Relaxed surfaces of LaNb8O14 (Pbam)

Miller indices refer to the conventional cell with roughly a = 9.3 Å, b = 10.4 Å, c = 6.0 Å. A slab's termination, or an adsorbate's site, needn't be the most stable one. Unless it was free, the lattice is the bulk crystal's, which may come from another functional.

A (110) slab (4 La, 32 Nb and 56 O atoms), relaxed in r2SCAN with the first 56 atoms held:
92
Lattice="5.9779 0 0 0 13.7852 0 0 0 29.3299" pbc="T T F"
Nb 0 4.226 10.94
O 2.989 6.313 10.876
Nb 1.379 7.771 10.905
Nb 4.599 7.771 10.905
O 2.989 2.233 11.242
O 2.989 9.126 11.242
Nb 0 0.24 11.545
Nb 1.379 10.48 11.58
Nb 4.599 10.48 11.58
O 2.989 11.938 11.608
O 0 11.908 12.094
O 1.439 4.496 12.497
O 4.539 4.496 12.497
Nb 1.379 2.409 12.627
Nb 4.599 2.409 12.627
Nb 2.989 5.843 12.753
O 1.462 0.304 13.008
O 4.515 0.304 13.008
O 1.462 7.146 12.951
O 4.515 7.146 12.951
Nb 0 8.591 13.186
O 1.439 10.106 13.637
O 4.539 10.106 13.637
O 2.989 2.267 14.079
O 0 2.752 14.106
Nb 2.989 0.348 14.325
La 0 5.275 14.665
O 2.989 5.275 14.665
La 0 12.168 14.665
O 2.989 12.168 14.665
Nb 2.989 10.202 15.005
O 0 7.798 15.224
O 2.989 8.283 15.251
O 1.439 0.444 15.693
O 4.539 0.444 15.693
Nb 0 1.959 16.144
O 1.462 10.246 16.322
O 4.515 10.246 16.322
O 1.462 3.404 16.379
O 4.515 3.404 16.379
Nb 2.989 4.707 16.577
Nb 1.379 8.141 16.703
Nb 4.599 8.141 16.703
O 1.439 6.054 16.833
O 4.539 6.054 16.833
O 0 12.427 17.236
Nb 1.379 0.07 17.75
Nb 4.599 0.07 17.75
O 2.989 12.397 17.721
Nb 0 10.31 17.785
O 2.989 1.424 18.087
O 2.989 8.317 18.087
Nb 1.379 2.779 18.425
Nb 4.599 2.779 18.425
Nb 0 6.324 18.39
O 2.989 4.237 18.453
O 2.989 12.946 7.905
O 2.989 2.276 8.146
La 0 13.04 8.259
O 0 1.585 8.381
Nb 2.989 4.076 8.538
O 1.427 8.205 8.995
O 4.551 8.205 8.995
Nb 0 9.446 9.267
O 1.321 4.199 9.386
O 4.657 4.199 9.386
O 1.402 11.158 9.457
O 4.576 11.158 9.457
Nb 2.989 12.293 9.621
Nb 1.394 2.056 9.799
Nb 4.584 2.056 9.799
O 1.42 13.762 10.02
O 4.558 13.762 10.02
O 0 6.305 10.723
O 0 4.225 18.854
O 1.564 10.556 19.31
O 4.414 10.556 19.31
Nb 1.341 8.547 19.542
Nb 4.637 8.547 19.542
Nb 2.989 11.927 19.473
O 1.528 13.297 19.808
O 4.449 13.297 19.808
O 1.374 6.283 19.949
O 4.604 6.283 19.949
Nb 0 0.92 20.009
O 1.313 2.485 20.48
O 4.665 2.485 20.48
Nb 2.989 6.397 20.928
O 0 8.635 20.943
O 2.989 8.266 21.094
La 0 4.17 21.173
O 2.989 5.248 22.298

A (110) slab (4 La, 32 Nb and 56 O atoms), relaxed in r2SCAN with the first 70 atoms held:
92
Lattice="5.9779 0 0 0 13.7852 0 0 0 29.3299" pbc="T T F"
O 2.989 12.946 6.655
O 2.989 2.276 6.896
La 0 13.04 7.009
O 0 1.585 7.131
Nb 2.989 4.076 7.288
O 1.427 8.205 7.745
O 4.551 8.205 7.745
Nb 0 9.446 8.017
O 1.321 4.199 8.136
O 4.657 4.199 8.136
O 1.402 11.158 8.207
O 4.576 11.158 8.207
Nb 2.989 12.293 8.371
Nb 1.394 2.056 8.549
Nb 4.584 2.056 8.549
O 1.42 13.762 8.77
O 4.558 13.762 8.77
O 0 6.305 9.473
O 2.989 6.313 9.626
Nb 0 4.226 9.69
Nb 1.379 7.771 9.655
Nb 4.599 7.771 9.655
O 2.989 2.233 9.992
O 2.989 9.126 9.992
Nb 0 0.24 10.295
Nb 1.379 10.48 10.33
Nb 4.599 10.48 10.33
O 2.989 11.938 10.358
O 0 11.908 10.844
O 1.439 4.496 11.247
O 4.539 4.496 11.247
Nb 1.379 2.409 11.377
Nb 4.599 2.409 11.377
Nb 2.989 5.843 11.503
O 1.462 7.146 11.701
O 4.515 7.146 11.701
O 1.462 0.304 11.758
O 4.515 0.304 11.758
Nb 0 8.591 11.936
O 1.439 10.106 12.387
O 4.539 10.106 12.387
O 2.989 2.267 12.829
O 0 2.752 12.856
Nb 2.989 0.348 13.075
La 0 5.275 13.415
O 2.989 5.275 13.415
La 0 12.168 13.415
O 2.989 12.168 13.415
Nb 2.989 10.202 13.755
O 0 7.798 13.974
O 2.989 8.283 14.001
O 1.439 0.444 14.443
O 4.539 0.444 14.443
Nb 0 1.959 14.894
O 1.462 3.404 15.129
O 4.515 3.404 15.129
O 1.462 10.246 15.072
O 4.515 10.246 15.072
Nb 2.989 4.707 15.327
Nb 1.379 8.141 15.453
Nb 4.599 8.141 15.453
O 1.439 6.054 15.583
O 4.539 6.054 15.583
O 0 12.427 15.986
Nb 1.379 0.07 16.5
Nb 4.599 0.07 16.5
Nb 0 10.31 16.535
O 2.989 12.397 16.471
O 2.989 1.424 16.837
O 2.989 8.317 16.837
Nb 0 6.338 17.052
Nb 1.401 2.747 17.176
Nb 4.577 2.747 17.176
O 2.989 4.251 17.263
O 0 4.205 17.569
O 1.566 10.549 18.066
O 4.412 10.549 18.066
Nb 2.989 11.921 18.222
Nb 1.337 8.538 18.282
Nb 4.641 8.538 18.282
O 1.344 6.278 18.646
O 4.633 6.278 18.646
O 1.531 13.289 18.558
O 4.447 13.289 18.558
Nb 0 0.91 18.759
O 1.313 2.472 19.22
O 4.665 2.472 19.22
Nb 2.989 6.328 19.572
O 0 8.621 19.685
O 2.989 8.19 19.81
La 0 4.189 19.876
O 2.989 5.179 20.94

A (110) slab (4 La, 32 Nb and 56 O atoms), relaxed in r2SCAN with the first 70 atoms held:
92
Lattice="5.9779 0 0 0 13.7852 0 0 0 29.3299" pbc="T T F"
O 2.989 5.248 5.782
La 0 4.17 6.907
O 2.989 8.266 6.986
O 0 8.635 7.137
Nb 2.989 6.397 7.152
O 1.313 2.485 7.6
O 4.665 2.485 7.6
Nb 0 0.92 8.071
O 1.374 6.283 8.131
O 4.604 6.283 8.131
O 1.528 13.297 8.272
O 4.449 13.297 8.272
Nb 1.341 8.547 8.538
Nb 4.637 8.547 8.538
Nb 2.989 11.927 8.607
O 1.564 10.556 8.77
O 4.414 10.556 8.77
O 0 4.225 9.225
O 2.989 4.237 9.626
Nb 1.379 2.779 9.655
Nb 4.599 2.779 9.655
Nb 0 6.324 9.69
O 2.989 1.424 9.992
O 2.989 8.317 9.992
Nb 1.379 0.07 10.33
Nb 4.599 0.07 10.33
Nb 0 10.31 10.295
O 2.989 12.397 10.358
O 0 12.427 10.844
O 1.439 6.054 11.247
O 4.539 6.054 11.247
Nb 1.379 8.141 11.377
Nb 4.599 8.141 11.377
Nb 2.989 4.707 11.503
O 1.462 3.404 11.701
O 4.515 3.404 11.701
O 1.462 10.246 11.758
O 4.515 10.246 11.758
Nb 0 1.959 11.936
O 1.439 0.444 12.387
O 4.539 0.444 12.387
O 2.989 8.283 12.829
O 0 7.798 12.856
Nb 2.989 10.202 13.075
La 0 5.275 13.415
O 2.989 5.275 13.415
La 0 12.168 13.415
O 2.989 12.168 13.415
Nb 2.989 0.348 13.755
O 2.989 2.267 14.001
O 0 2.752 13.974
O 1.439 10.106 14.443
O 4.539 10.106 14.443
Nb 0 8.591 14.894
O 1.462 0.304 15.072
O 4.515 0.304 15.072
O 1.462 7.146 15.129
O 4.515 7.146 15.129
Nb 2.989 5.843 15.327
Nb 1.379 2.409 15.453
Nb 4.599 2.409 15.453
O 1.439 4.496 15.583
O 4.539 4.496 15.583
O 0 11.908 15.986
Nb 0 0.24 16.535
Nb 1.379 10.48 16.5
Nb 4.599 10.48 16.5
O 2.989 11.938 16.471
O 2.989 2.233 16.837
O 2.989 9.126 16.837
Nb 0 4.252 17.109
O 2.989 6.199 17.279
Nb 1.403 7.749 17.278
Nb 4.575 7.749 17.278
O 0 6.314 17.398
O 1.422 13.779 18.064
O 4.555 13.779 18.064
Nb 1.391 2.087 18.277
Nb 4.587 2.087 18.277
Nb 2.989 12.322 18.458
O 1.406 11.17 18.62
O 4.572 11.17 18.62
O 1.288 4.22 18.684
O 4.69 4.22 18.684
Nb 0 9.487 18.827
O 1.431 8.23 19.147
O 4.547 8.23 19.147
Nb 2.989 4.169 19.466
O 0 1.603 19.694
La 0 13.07 19.826
O 2.989 2.38 19.912
O 2.989 12.962 20.178

A (110) slab with CO added as an adsorbate (1 C, 4 La, 32 Nb and 57 O atoms), relaxed in r2SCAN with the first 70 atoms held:
94
Lattice="5.9779 0 0 0 13.7852 0 0 0 29.3299" pbc="T T F"
O 2.989 5.248 5.782
La 0 4.17 6.907
O 2.989 8.266 6.986
O 0 8.635 7.137
Nb 2.989 6.397 7.152
O 1.313 2.485 7.6
O 4.665 2.485 7.6
Nb 0 0.92 8.071
O 1.374 6.283 8.131
O 4.604 6.283 8.131
O 1.528 13.297 8.272
O 4.449 13.297 8.272
Nb 1.341 8.547 8.538
Nb 4.637 8.547 8.538
Nb 2.989 11.927 8.607
O 1.564 10.556 8.77
O 4.414 10.556 8.77
O 0 4.225 9.225
O 2.989 4.237 9.626
Nb 1.379 2.779 9.655
Nb 4.599 2.779 9.655
Nb 0 6.324 9.69
O 2.989 1.424 9.992
O 2.989 8.317 9.992
Nb 1.379 0.07 10.33
Nb 4.599 0.07 10.33
Nb 0 10.31 10.295
O 2.989 12.397 10.358
O 0 12.427 10.844
O 1.439 6.054 11.247
O 4.539 6.054 11.247
Nb 1.379 8.141 11.377
Nb 4.599 8.141 11.377
Nb 2.989 4.707 11.503
O 1.462 3.404 11.701
O 4.515 3.404 11.701
O 1.462 10.246 11.758
O 4.515 10.246 11.758
Nb 0 1.959 11.936
O 1.439 0.444 12.387
O 4.539 0.444 12.387
O 2.989 8.283 12.829
O 0 7.798 12.856
Nb 2.989 10.202 13.075
La 0 5.275 13.415
O 2.989 5.275 13.415
La 0 12.168 13.415
O 2.989 12.168 13.415
Nb 2.989 0.348 13.755
O 2.989 2.267 14.001
O 0 2.752 13.974
O 1.439 10.106 14.443
O 4.539 10.106 14.443
Nb 0 8.591 14.894
O 1.462 0.304 15.072
O 4.515 0.304 15.072
O 1.462 7.146 15.129
O 4.515 7.146 15.129
Nb 2.989 5.843 15.327
Nb 1.379 2.409 15.453
Nb 4.599 2.409 15.453
O 1.439 4.496 15.583
O 4.539 4.496 15.583
O 0 11.908 15.986
Nb 0 0.24 16.535
Nb 1.379 10.48 16.5
Nb 4.599 10.48 16.5
O 2.989 11.938 16.471
O 2.989 2.233 16.837
O 2.989 9.126 16.837
Nb 0 4.235 17.053
Nb 1.402 7.748 17.296
Nb 4.575 7.741 17.283
O 2.984 6.13 17.394
O 0.002 6.318 17.406
O 4.506 0.019 17.991
O 1.428 13.778 18.127
Nb 1.368 2.109 18.29
Nb 4.573 2.125 18.258
Nb 2.904 12.371 18.406
O 4.542 11.165 18.523
O 1.268 4.207 18.611
O 4.676 4.22 18.584
O 1.408 11.16 18.652
Nb 5.96 9.506 18.808
O 4.542 8.24 19.146
Nb 2.976 4.672 19.206
O 1.418 8.241 19.154
O 2.978 2.65 19.598
O 5.936 1.615 19.671
La 5.67 13.082 19.883
O 3.4 12.903 20.159
C 2.998 5.8 20.957
O 3.009 6.384 21.951

A (110) slab (4 La, 32 Nb and 56 O atoms), relaxed in r2SCAN with the first 70 atoms held:
92
Lattice="5.9779 0 0 0 13.7852 0 0 0 29.3299" pbc="T T F"
O 2.989 5.248 5.782
La 0 4.17 6.907
O 2.989 8.266 6.986
O 0 8.635 7.137
Nb 2.989 6.397 7.152
O 1.313 2.485 7.6
O 4.665 2.485 7.6
Nb 0 0.92 8.071
O 1.374 6.283 8.131
O 4.604 6.283 8.131
O 1.528 13.297 8.272
O 4.449 13.297 8.272
Nb 1.341 8.547 8.538
Nb 4.637 8.547 8.538
Nb 2.989 11.927 8.607
O 1.564 10.556 8.77
O 4.414 10.556 8.77
O 0 4.225 9.225
O 2.989 4.237 9.626
Nb 1.379 2.779 9.655
Nb 4.599 2.779 9.655
Nb 0 6.324 9.69
O 2.989 1.424 9.992
O 2.989 8.317 9.992
Nb 1.379 0.07 10.33
Nb 4.599 0.07 10.33
Nb 0 10.31 10.295
O 2.989 12.397 10.358
O 0 12.427 10.844
O 1.439 6.054 11.247
O 4.539 6.054 11.247
Nb 1.379 8.141 11.377
Nb 4.599 8.141 11.377
Nb 2.989 4.707 11.503
O 1.462 3.404 11.701
O 4.515 3.404 11.701
O 1.462 10.246 11.758
O 4.515 10.246 11.758
Nb 0 1.959 11.936
O 1.439 0.444 12.387
O 4.539 0.444 12.387
O 2.989 8.283 12.829
O 0 7.798 12.856
Nb 2.989 10.202 13.075
La 0 5.275 13.415
O 2.989 5.275 13.415
La 0 12.168 13.415
O 2.989 12.168 13.415
Nb 2.989 0.348 13.755
O 2.989 2.267 14.001
O 0 2.752 13.974
O 1.439 10.106 14.443
O 4.539 10.106 14.443
Nb 0 8.591 14.894
O 1.462 0.304 15.072
O 4.515 0.304 15.072
O 1.462 7.146 15.129
O 4.515 7.146 15.129
Nb 2.989 5.843 15.327
Nb 1.379 2.409 15.453
Nb 4.599 2.409 15.453
O 1.439 4.496 15.583
O 4.539 4.496 15.583
O 0 11.908 15.986
Nb 0 0.24 16.535
Nb 1.379 10.48 16.5
Nb 4.599 10.48 16.5
O 2.989 11.938 16.471
O 2.989 2.233 16.837
O 2.989 9.126 16.837
Nb 0.011 4.25 17.088
Nb 4.558 7.742 17.3
Nb 1.386 7.753 17.298
O 2.909 6.095 17.416
O 5.966 6.327 17.408
O 4.5 0.01 17.981
O 1.425 0.024 18.127
Nb 4.559 2.132 18.23
Nb 1.343 2.165 18.299
O 4.503 4.196 18.397
Nb 2.898 12.399 18.4
O 4.532 11.166 18.515
O 1.405 11.171 18.641
Nb 5.956 9.521 18.801
O 0.956 4.286 18.907
Nb 2.78 4.567 19.118
O 1.41 8.242 19.155
O 4.537 8.25 19.154
O 5.893 1.63 19.686
O 2.924 2.752 19.678
La 5.671 13.12 19.881
O 3.39 12.913 20.155

A (110) slab with CO added as an adsorbate (1 C, 4 La, 32 Nb and 57 O atoms), relaxed in HSE06+D4 with the first 70 atoms held:
94
Lattice="5.9779 0 0 0 13.7852 0 0 0 29.3299" pbc="T T F"
O 2.989 5.248 5.782
La 0 4.17 6.907
O 2.989 8.266 6.986
O 0 8.635 7.137
Nb 2.989 6.397 7.152
O 1.313 2.485 7.6
O 4.665 2.485 7.6
Nb 0 0.92 8.071
O 1.374 6.283 8.131
O 4.604 6.283 8.131
O 1.528 13.297 8.272
O 4.449 13.297 8.272
Nb 1.341 8.547 8.538
Nb 4.637 8.547 8.538
Nb 2.989 11.927 8.607
O 1.564 10.556 8.77
O 4.414 10.556 8.77
O 0 4.225 9.225
O 2.989 4.237 9.626
Nb 1.379 2.779 9.655
Nb 4.599 2.779 9.655
Nb 0 6.324 9.69
O 2.989 1.424 9.992
O 2.989 8.317 9.992
Nb 1.379 0.07 10.33
Nb 4.599 0.07 10.33
Nb 0 10.31 10.295
O 2.989 12.397 10.358
O 0 12.427 10.844
O 1.439 6.054 11.247
O 4.539 6.054 11.247
Nb 1.379 8.141 11.377
Nb 4.599 8.141 11.377
Nb 2.989 4.707 11.503
O 1.462 3.404 11.701
O 4.515 3.404 11.701
O 1.462 10.246 11.758
O 4.515 10.246 11.758
Nb 0 1.959 11.936
O 1.439 0.444 12.387
O 4.539 0.444 12.387
O 2.989 8.283 12.829
O 0 7.798 12.856
Nb 2.989 10.202 13.075
La 0 5.275 13.415
O 2.989 5.275 13.415
La 0 12.168 13.415
O 2.989 12.168 13.415
Nb 2.989 0.348 13.755
O 2.989 2.267 14.001
O 0 2.752 13.974
O 1.439 10.106 14.443
O 4.539 10.106 14.443
Nb 0 8.591 14.894
O 1.462 0.304 15.072
O 4.515 0.304 15.072
O 1.462 7.146 15.129
O 4.515 7.146 15.129
Nb 2.989 5.843 15.327
Nb 1.379 2.409 15.453
Nb 4.599 2.409 15.453
O 1.439 4.496 15.583
O 4.539 4.496 15.583
O 0 11.908 15.986
Nb 0 0.24 16.535
Nb 1.379 10.48 16.5
Nb 4.599 10.48 16.5
O 2.989 11.938 16.471
O 2.989 2.233 16.837
O 2.989 9.126 16.837
Nb 0.001 4.233 17.048
O 2.984 6.152 17.307
Nb 1.389 7.76 17.264
Nb 4.587 7.754 17.251
O 0.002 6.322 17.382
O 4.5 0.019 17.965
O 1.426 13.769 18.1
Nb 4.575 2.114 18.23
Nb 1.366 2.094 18.263
Nb 2.897 12.361 18.381
O 4.658 4.193 18.547
O 4.54 11.173 18.49
O 1.28 4.176 18.579
O 1.413 11.165 18.623
Nb 5.959 9.503 18.775
O 1.407 8.25 19.11
O 4.551 8.249 19.102
Nb 2.975 4.623 19.205
O 5.936 1.598 19.63
O 2.978 2.551 19.553
La 5.653 13.097 19.842
O 3.394 12.881 20.11
C 2.996 5.762 20.914
O 3.007 6.365 21.891
